Relaxed structures: Cmcm NiB(010) on Ia-3 In2O3(110)

9 cells of NiB(010) on 1 of In2O3(110), with [301] along [1-1-1]; the film is strained by −1.0% and −5.0% in the plane and +3.2% along its normal. The learned potential PET-MAD placed the film on the substrate, for up to three pairs of terminations. DFT then relaxed up to 6 Å on each side of the interface, with the rest of the substrate held and the rest of the film rigid, and the same atoms of each slab alone.

The strained slab of Cmcm NiB(010) alone (54 B and 54 Ni atoms), relaxed in r2SCAN+rVV10:
108
Lattice="8.7904 0 0 -2.9301 8.2877 0 0 0 23.04" pbc="T T F"
Ni 4.754 0.539 6.742
Ni 7.359 1.46 6.742
Ni 1.173 2.38 6.742
Ni 3.777 3.301 6.742
Ni 6.382 4.222 6.742
Ni 0.196 5.143 6.742
Ni 2.801 6.064 6.742
Ni 5.405 6.985 6.742
Ni -0.781 7.905 6.742
B 0.359 0.539 7.197
B 2.964 1.46 7.197
B 5.568 2.38 7.197
B -0.618 3.301 7.197
B 1.987 4.222 7.197
B 4.592 5.143 7.197
B -1.594 6.064 7.197
B 1.01 6.985 7.197
B 3.615 7.905 7.197
B 3.452 0.078 8.249
B 6.057 0.999 8.249
B -0.129 1.92 8.249
B 2.475 2.841 8.249
B 5.08 3.761 8.249
B -1.106 4.682 8.249
B 1.499 5.603 8.249
B 4.103 6.524 8.249
B -2.083 7.445 8.249
Ni 7.848 0.078 8.898
Ni 1.662 0.999 8.898
Ni 4.266 1.92 8.898
Ni 6.871 2.841 8.898
Ni 0.685 3.761 8.898
Ni 3.29 4.682 8.898
Ni 5.894 5.603 8.898
Ni -0.292 6.524 8.898
Ni 2.313 7.445 8.898
Ni 3.453 0.078 10.409
Ni 6.057 0.999 10.409
Ni -0.129 1.92 10.409
Ni 2.476 2.841 10.409
Ni 5.081 3.761 10.409
Ni -1.105 4.682 10.409
Ni 1.499 5.603 10.409
Ni 4.104 6.524 10.409
Ni -2.082 7.445 10.409
B 7.848 0.078 11.001
B 1.662 0.999 11.001
B 4.267 1.92 11.001
B 6.871 2.84 11.001
B 0.685 3.761 11.001
B 3.29 4.682 11.001
B 5.894 5.603 11.001
B -0.292 6.524 11.001
B 2.313 7.445 11.001
B 4.755 0.538 12.028
B 7.36 1.459 12.028
B 1.174 2.38 12.028
B 3.778 3.301 12.028
B 6.383 4.222 12.028
B 0.197 5.143 12.028
B 2.802 6.063 12.028
B 5.406 6.984 12.028
B -0.78 7.905 12.028
Ni 0.359 0.538 12.618
Ni 2.964 1.459 12.618
Ni 5.568 2.38 12.618
Ni -0.618 3.301 12.618
Ni 1.987 4.222 12.618
Ni 4.592 5.143 12.618
Ni -1.594 6.064 12.618
Ni 1.01 6.984 12.618
Ni 3.615 7.905 12.618
Ni 4.755 0.539 14.137
Ni 7.359 1.46 14.137
Ni 1.173 2.381 14.137
Ni 3.778 3.301 14.137
Ni 6.383 4.222 14.137
Ni 0.197 5.143 14.137
Ni 2.801 6.064 14.137
Ni 5.406 6.985 14.137
Ni -0.78 7.906 14.137
B 0.359 0.539 14.766
B 2.964 1.46 14.766
B 5.569 2.381 14.766
B -0.617 3.302 14.766
B 1.987 4.223 14.766
B 4.592 5.144 14.766
B -1.594 6.064 14.766
B 1.011 6.985 14.766
B 3.615 7.906 14.766
B 3.452 0.079 15.816
B 6.057 1 15.816
B -0.129 1.921 15.816
B 2.476 2.842 15.816
B 5.08 3.762 15.816
B -1.106 4.683 15.816
B 1.499 5.604 15.816
B 4.104 6.525 15.816
B -2.082 7.446 15.816
Ni 7.848 0.08 16.277
Ni 1.662 1.001 16.277
Ni 4.267 1.922 16.277
Ni 6.871 2.843 16.277
Ni 0.685 3.764 16.277
Ni 3.29 4.684 16.277
Ni 5.895 5.605 16.277
Ni -0.291 6.526 16.277
Ni 2.313 7.447 16.277

The interface (54 B, 48 In, 54 Ni and 72 O atoms), relaxed in r2SCAN+rVV10:
228
Lattice="8.7904 0 0 -2.9301 8.2877 0 0 0 44.8" pbc="T T F"
O 0.902 1.306 6.576
O 0.32 7.02 6.568
O 5.418 1.057 6.676
O 3.664 4.838 6.746
In 4.798 3.086 6.792
O 6.845 3.385 6.822
In 1.691 5.518 6.842
In 7.545 1.299 6.876
O 5 7.516 6.866
In -1.684 7.495 7.014
In 4.213 0.156 8.193
O 0.865 4.147 8.157
O 3.604 2.319 8.313
O 6.551 5.867 8.444
In 4.423 6.233 8.432
In 1.469 2.082 8.491
O 2.29 6.598 8.588
In -1.246 4.022 8.74
O 2.134 0.012 8.843
O -0.659 1.901 8.874
O 5.002 0.757 10.132
In 1.678 5.042 10.077
O 5.015 7.529 10.137
O 3.889 4.952 10.152
In 4.196 2.835 10.34
In -1.663 6.976 10.303
O 6.278 3.258 10.404
O 1.969 2.919 10.467
O -0.416 5.165 10.453
In 7.112 1.171 10.564
O 1.973 6.181 11.83
In 4.199 6.355 11.849
O -0.69 8.175 11.767
O -0.429 2.224 12.026
In 4.395 0 12.09
In -1.465 4.144 12.09
O 6.29 6.064 12.154
In 1.661 1.933 12.331
O 3.887 2.107 12.349
O 6.55 0.113 12.413
In -1.269 7.113 13.644
O 6.29 3.129 13.721
O 3.887 5.387 13.725
O -0.429 5.049 13.784
In 7.522 1.314 13.884
In 1.661 5.458 13.884
O 0.853 0.757 14.048
O 1.973 3.35 13.984
O 0.853 7.533 14.044
In 4.199 3.247 14.125
In 7.129 4.283 15.438
O -2.24 6.439 15.419
O 3.783 8.286 15.355
O 3.62 1.735 15.615
In 1.465 2.072 15.679
O -0.69 2.408 15.742
In 4.395 6.216 15.679
O 2.24 5.992 15.938
In 1.661 8.149 15.919
O 5.007 4.146 16.002
In 7.522 0.897 17.232
O 2.077 3.387 17.309
O -0.853 4.899 17.313
O 0.957 0.794 17.373
In 4.199 2.83 17.473
In -1.662 6.974 17.473
O 5.431 1.015 17.636
O 4.903 7.044 17.633
O 0.429 7.383 17.573
In 1.269 5.319 17.713
O 5.17 4.031 18.944
O 7.833 2.037 19.008
In 1.269 2.211 19.027
O 2.501 6.368 19.203
In 4.395 0 19.267
O 3.36 1.92 19.331
In -1.465 4.144 19.267
In 4.592 6.077 19.508
O -1.973 6.25 19.527
O 0.69 4.257 19.591
In 4.592 2.969 20.821
O 0.957 1.243 20.902
O 0.429 7.272 20.898
O 5.431 0.905 20.962
In 7.522 1.314 21.062
In 1.661 5.458 21.062
O 6.713 3.389 21.221
O 3.783 4.901 21.225
O 4.903 7.494 21.161
In -1.661 7.391 21.302
O 0.85 4.152 22.535
In 4.182 0.138 22.591
O 3.62 2.29 22.577
In 1.464 2.069 22.83
O 6.553 5.878 22.808
In 4.4 6.222 22.843
O 2.239 6.56 22.926
O 8.102 1.839 23.098
In -1.257 4.005 23.068
O -0.867 8.28 23.182
O 5.02 0.767 24.444
In 1.667 5.05 24.422
O 3.868 4.948 24.521
O 5.012 7.501 24.515
In 4.218 2.851 24.62
O 2.017 2.916 24.738
O 6.297 3.224 24.708
In -1.675 6.961 24.699
O -0.416 5.176 24.813
In 7.153 1.158 24.895
O -0.687 8.185 26.086
O -0.355 2.259 26.204
In 4.156 6.319 26.178
In -1.393 4.075 26.334
O 1.945 6.117 26.293
In 1.432 8.232 26.289
In 1.689 1.863 26.51
O 6.212 5.842 26.489
O 6.494 0.078 26.697
O 3.876 2.165 26.683
Ni 4.042 2.934 28.524
Ni 1.241 5.7 28.459
Ni 6.684 5.705 28.528
Ni 6.812 0.205 28.608
Ni 1.101 0.185 28.765
Ni 0.918 2.941 28.783
Ni 6.956 2.983 28.768
Ni 3.95 5.69 28.799
Ni 3.867 0.091 28.882
B -0.442 4.529 29.094
B -0.442 6.861 29.149
B 2.503 4.249 29.167
B 5.408 4.269 29.211
B 5.393 7.129 29.214
B -0.445 1.484 29.26
B 2.465 1.611 29.257
B 5.415 1.556 29.251
B 2.486 7.085 29.261
B 6.882 1.512 30.25
B 3.933 1.607 30.229
B 3.946 4.218 30.22
B 1.01 4.411 30.165
B 6.887 4.384 30.22
B -1.906 7.005 30.189
B 1.011 1.54 30.312
B 1.003 6.941 30.252
B 3.945 7.123 30.262
Ni 2.465 0.123 30.912
Ni 8.358 0.141 30.898
Ni 5.395 0.164 30.895
Ni 2.452 2.946 30.882
Ni 5.432 2.92 30.881
Ni -0.449 2.955 30.884
Ni -0.46 5.673 30.905
Ni 2.5 5.658 30.884
Ni 5.4 5.683 30.874
Ni 1.011 1.542 32.411
Ni 3.933 1.547 32.396
Ni 6.882 1.537 32.403
Ni 1.015 4.31 32.413
Ni 3.955 4.287 32.403
Ni 6.866 4.309 32.403
Ni -1.925 7.047 32.414
Ni 1.027 7.047 32.406
Ni 3.938 7.066 32.406
B 2.48 0.147 32.994
B 5.406 0.162 33.002
B 8.339 0.154 33.01
B -0.453 2.929 32.992
B 2.478 2.923 33.007
B 5.411 2.916 33.005
B -0.452 5.679 33.018
B 2.487 5.674 33.004
B 5.402 5.679 33.001
B 1.014 0.156 34.032
B 3.944 0.156 34.032
B 6.874 0.156 34.032
B 1.014 2.918 34.032
B 3.944 2.918 34.032
B 6.874 2.918 34.032
B -1.916 5.681 34.032
B 1.014 5.681 34.032
B 3.944 5.681 34.032
Ni -0.451 1.536 34.623
Ni 2.479 1.536 34.623
Ni 5.41 1.536 34.623
Ni -0.451 4.299 34.623
Ni 2.479 4.299 34.623
Ni 5.41 4.299 34.623
Ni -0.451 7.062 34.623
Ni 2.479 7.062 34.623
Ni 5.41 7.062 34.623
Ni 1.015 0.156 36.142
Ni 3.945 0.156 36.142
Ni 6.875 0.156 36.142
Ni 1.015 2.918 36.142
Ni 3.945 2.918 36.142
Ni 6.875 2.918 36.142
Ni -1.915 5.681 36.142
Ni 1.015 5.681 36.142
Ni 3.945 5.681 36.142
B -0.45 1.537 36.77
B 2.48 1.537 36.77
B 5.41 1.537 36.77
B -0.45 4.3 36.77
B 2.48 4.3 36.77
B 5.41 4.3 36.77
B -0.45 7.062 36.77
B 2.48 7.062 36.77
B 5.41 7.062 36.77
B 1.015 1.537 37.82
B 3.945 1.537 37.82
B 6.875 1.537 37.82
B 1.015 4.3 37.82
B 3.945 4.3 37.82
B 6.875 4.3 37.82
B -1.915 7.062 37.82
B 1.015 7.062 37.82
B 3.945 7.062 37.82
Ni 2.481 0.157 38.282
Ni 5.411 0.157 38.282
Ni 8.341 0.157 38.282
Ni -0.449 2.919 38.282
Ni 2.481 2.919 38.282
Ni 5.411 2.919 38.282
Ni -0.449 5.682 38.282
Ni 2.481 5.682 38.282
Ni 5.411 5.682 38.282
